Relaxed surfaces of TaV2W2Si10 (I4/mmm)

Miller indices refer to the conventional cell with roughly a = 3.2 Å, c = 39.6 Å. A slab's termination, or an adsorbate's site, needn't be the most stable one. Unless it was free, the lattice is the bulk crystal's, which may come from another functional.

A (001) slab (10 Si, 1 Ta, 2 V and 2 W atoms), relaxed in RPBE with the first 8 atoms held:
15
Lattice="3.2212 0 0 0 3.2212 0 0 0 33.4718" pbc="T T F"
Si 0 0 6.339
V 1.611 1.611 7.476
Si 0 0 8.757
Si 1.611 1.611 10.047
W 0 0 11.406
Si 1.611 1.611 12.711
Si 0 0 14.055
W 1.611 1.611 15.361
Si 0 0 16.718
Si 1.611 1.611 18.041
V 0 0 19.288
Si 1.611 1.611 20.557
Si 0 0 21.863
Ta 1.611 1.611 23.298
Si 0 0 24.516

A (001) slab with H added as an adsorbate (1 H, 40 Si, 4 Ta, 8 V and 8 W atoms), relaxed in RPBE with the first 32 atoms held:
61
Lattice="6.4424 0 0 0 6.4424 0 0 0 33.4718" pbc="T T F"
Si 0 0 6.339
Si 3.221 0 6.339
Si 0 3.221 6.339
Si 3.221 3.221 6.339
V 1.611 1.611 7.476
V 4.832 1.611 7.476
V 1.611 4.832 7.476
V 4.832 4.832 7.476
Si 0 0 8.757
Si 3.221 0 8.757
Si 0 3.221 8.757
Si 3.221 3.221 8.757
Si 1.611 1.611 10.047
Si 4.832 1.611 10.047
Si 1.611 4.832 10.047
Si 4.832 4.832 10.047
W 0 0 11.406
W 3.221 0 11.406
W 0 3.221 11.406
W 3.221 3.221 11.406
Si 1.611 1.611 12.711
Si 4.832 1.611 12.711
Si 1.611 4.832 12.711
Si 4.832 4.832 12.711
Si 0 0 14.055
Si 3.221 0 14.055
Si 0 3.221 14.055
Si 3.221 3.221 14.055
W 1.611 1.611 15.361
W 4.832 1.611 15.361
W 1.611 4.832 15.361
W 4.832 4.832 15.361
Si 0 0 16.719
Si 3.221 0 16.721
Si 0 3.221 16.721
Si 3.221 3.221 16.721
Si 1.61 1.61 18.041
Si 4.833 1.609 18.041
Si 1.609 4.833 18.041
Si 4.833 4.833 18.041
V 0 0 19.286
V 3.221 -0.001 19.286
V -0.001 3.221 19.286
V 3.221 3.221 19.298
Si 1.611 1.611 20.557
Si 4.831 1.611 20.557
Si 1.611 4.831 20.557
Si 4.831 4.831 20.557
Si 0 0 21.832
Si 3.221 0 21.86
Si 0 3.221 21.86
Si 3.221 3.221 21.888
Ta 1.59 1.59 23.296
Ta 4.852 1.59 23.297
Ta 1.59 4.852 23.297
Ta 4.852 4.852 23.297
Si 3.221 0.001 24.497
Si 0.001 3.221 24.497
Si 3.221 3.221 24.482
Si 0.001 0.001 24.725
H 0.001 0.001 26.233

A (001) slab with H added as an adsorbate (1 H, 40 Si, 4 Ta, 8 V and 8 W atoms), relaxed in RPBE with the first 28 atoms held:
61
Lattice="6.4424 0 0 0 6.4424 0 0 0 33.4718" pbc="T T F"
Si 0 0 6.452
Si 3.221 0 6.452
Si 0 3.221 6.452
Si 3.221 3.221 6.452
Ta 1.611 1.611 7.671
Ta 4.832 1.611 7.671
Ta 1.611 4.832 7.671
Ta 4.832 4.832 7.671
Si 0 0 9.103
Si 3.221 0 9.103
Si 0 3.221 9.103
Si 3.221 3.221 9.103
Si 1.611 1.611 10.405
Si 4.832 1.611 10.405
Si 1.611 4.832 10.405
Si 4.832 4.832 10.405
V 0 0 11.681
V 3.221 0 11.681
V 0 3.221 11.681
V 3.221 3.221 11.681
Si 1.611 1.611 12.927
Si 4.832 1.611 12.927
Si 1.611 4.832 12.927
Si 4.832 4.832 12.927
Si 0 0 14.253
Si 3.221 0 14.253
Si 0 3.221 14.253
Si 3.221 3.221 14.253
W 1.611 1.611 15.613
W 4.831 1.611 15.613
W 1.611 4.831 15.613
W 4.831 4.831 15.613
Si 0 0 16.91
Si 3.221 0 16.91
Si 0 3.221 16.91
Si 3.221 3.221 16.912
Si 1.61 1.61 18.257
Si 4.832 1.61 18.257
Si 1.61 4.832 18.257
Si 4.832 4.832 18.257
W 0 0 19.561
W 3.221 0 19.568
W 0 3.221 19.568
W 3.221 3.221 19.577
Si 1.608 1.608 20.921
Si 4.834 1.608 20.921
Si 1.608 4.834 20.921
Si 4.834 4.834 20.921
Si 0 0 22.221
Si 3.221 0 22.208
Si 0 3.221 22.208
Si 3.221 3.221 22.247
V 1.599 1.599 23.491
V 4.844 1.599 23.491
V 1.599 4.844 23.491
V 4.844 4.844 23.491
Si 3.221 0 24.616
Si 0 3.221 24.616
Si 3.221 3.221 24.704
Si 0 0 24.773
H 0 0 26.284

A (001) slab with N added as an adsorbate (1 N, 40 Si, 4 Ta, 8 V and 8 W atoms), relaxed in RPBE with the first 32 atoms held:
61
Lattice="6.4424 0 0 0 6.4424 0 0 0 33.4718" pbc="T T F"
Si 0 0 6.339
Si 3.221 0 6.339
Si 0 3.221 6.339
Si 3.221 3.221 6.339
V 1.611 1.611 7.476
V 4.832 1.611 7.476
V 1.611 4.832 7.476
V 4.832 4.832 7.476
Si 0 0 8.757
Si 3.221 0 8.757
Si 0 3.221 8.757
Si 3.221 3.221 8.757
Si 1.611 1.611 10.047
Si 4.832 1.611 10.047
Si 1.611 4.832 10.047
Si 4.832 4.832 10.047
W 0 0 11.406
W 3.221 0 11.406
W 0 3.221 11.406
W 3.221 3.221 11.406
Si 1.611 1.611 12.711
Si 4.832 1.611 12.711
Si 1.611 4.832 12.711
Si 4.832 4.832 12.711
Si 0 0 14.055
Si 3.221 0 14.055
Si 0 3.221 14.055
Si 3.221 3.221 14.055
W 1.611 1.611 15.361
W 4.832 1.611 15.361
W 1.611 4.832 15.361
W 4.832 4.832 15.361
Si 0 0 16.722
Si 3.221 0.001 16.721
Si 0 3.221 16.722
Si 3.221 3.221 16.721
Si 1.605 1.611 18.042
Si 4.839 1.611 18.042
Si 1.607 4.832 18.044
Si 4.836 4.832 18.044
V 3.222 0.002 19.289
V 0.001 3.224 19.29
V 3.222 3.219 19.289
V 0.001 6.439 19.29
Si 1.615 1.611 20.553
Si 4.83 1.611 20.553
Si 1.607 4.832 20.565
Si 4.837 4.832 20.565
Si 0.002 3.247 21.854
Si 3.223 3.235 21.857
Si 0.002 6.417 21.854
Si 3.223 6.428 21.857
Ta 1.571 1.611 23.279
Ta 4.876 1.611 23.278
Ta 1.6 4.832 23.346
Ta 4.846 4.832 23.345
Si 3.224 0.02 24.441
Si 3.224 3.201 24.441
N 0.001 1.611 24.808
Si 0.002 3.371 24.959
Si 0.002 6.293 24.959

A (001) slab with N added as an adsorbate (1 N, 40 Si, 4 Ta, 8 V and 8 W atoms), relaxed in RPBE with the first 28 atoms held:
61
Lattice="6.4424 0 0 0 6.4424 0 0 0 33.4718" pbc="T T F"
Si 0 0 6.452
Si 3.221 0 6.452
Si 0 3.221 6.452
Si 3.221 3.221 6.452
Ta 1.611 1.611 7.671
Ta 4.832 1.611 7.671
Ta 1.611 4.832 7.671
Ta 4.832 4.832 7.671
Si 0 0 9.103
Si 3.221 0 9.103
Si 0 3.221 9.103
Si 3.221 3.221 9.103
Si 1.611 1.611 10.405
Si 4.832 1.611 10.405
Si 1.611 4.832 10.405
Si 4.832 4.832 10.405
V 0 0 11.681
V 3.221 0 11.681
V 0 3.221 11.681
V 3.221 3.221 11.681
Si 1.611 1.611 12.927
Si 4.832 1.611 12.927
Si 1.611 4.832 12.927
Si 4.832 4.832 12.927
Si 0 0 14.253
Si 3.221 0 14.253
Si 0 3.221 14.253
Si 3.221 3.221 14.253
W 1.61 1.611 15.614
W 4.832 1.611 15.614
W 1.611 4.832 15.611
W 4.831 4.832 15.611
Si 0 3.224 16.91
Si 3.221 3.222 16.911
Si 0 6.44 16.91
Si 3.221 6.442 16.911
Si 1.608 1.611 18.254
Si 4.834 1.611 18.254
Si 1.61 4.832 18.256
Si 4.832 4.832 18.256
W 0 0.002 19.568
W 3.221 0.006 19.569
W 0 3.219 19.568
W 3.221 3.215 19.569
Si 1.609 1.611 20.922
Si 4.834 1.611 20.922
Si 1.612 4.832 20.911
Si 4.831 4.832 20.911
Si 0 0.03 22.211
Si 3.221 0.004 22.213
Si 0 3.191 22.211
Si 3.221 3.217 22.213
V 1.606 1.611 23.529
V 4.837 1.611 23.529
V 1.594 4.832 23.464
V 4.848 4.832 23.464
Si 3.221 0.041 24.636
Si 3.221 3.18 24.636
Si 0 0.11 24.739
Si 0 3.112 24.739
N 0 4.832 24.943

A (001) slab (40 Si, 4 Ta, 8 V and 8 W atoms), relaxed in RPBE with the first 32 atoms held:
60
Lattice="6.4424 0 0 0 6.4424 0 0 0 33.4718" pbc="T T F"
Si 0 0 6.339
Si 3.221 0 6.339
Si 0 3.221 6.339
Si 3.221 3.221 6.339
V 1.611 1.611 7.476
V 4.832 1.611 7.476
V 1.611 4.832 7.476
V 4.832 4.832 7.476
Si 0 0 8.757
Si 3.221 0 8.757
Si 0 3.221 8.757
Si 3.221 3.221 8.757
Si 1.611 1.611 10.047
Si 4.832 1.611 10.047
Si 1.611 4.832 10.047
Si 4.832 4.832 10.047
W 0 0 11.406
W 3.221 0 11.406
W 0 3.221 11.406
W 3.221 3.221 11.406
Si 1.611 1.611 12.711
Si 4.832 1.611 12.711
Si 1.611 4.832 12.711
Si 4.832 4.832 12.711
Si 0 0 14.055
Si 3.221 0 14.055
Si 0 3.221 14.055
Si 3.221 3.221 14.055
W 1.611 1.611 15.361
W 4.832 1.611 15.361
W 1.611 4.832 15.361
W 4.832 4.832 15.361
Si 0 0 16.72
Si 3.221 0 16.72
Si 0 3.221 16.72
Si 3.221 3.221 16.72
Si 1.61 1.611 18.041
Si 4.831 1.611 18.041
Si 1.61 4.832 18.043
Si 4.831 4.832 18.043
V 3.22 0 19.288
V 6.441 0 19.288
V 3.22 3.221 19.288
V 6.441 3.221 19.288
Si 1.611 1.611 20.556
Si 4.83 1.611 20.556
Si 1.611 4.832 20.558
Si 4.83 4.832 20.558
Si 0 0 21.864
Si 3.221 -0.001 21.865
Si 0 3.221 21.864
Si 3.221 3.222 21.865
Ta 1.61 1.611 23.296
Ta 4.832 1.611 23.296
Ta 1.61 4.832 23.292
Ta 4.832 4.832 23.292
Si 0 3.223 24.513
Si 3.221 3.223 24.51
Si 0 6.441 24.513
Si 3.221 6.441 24.51
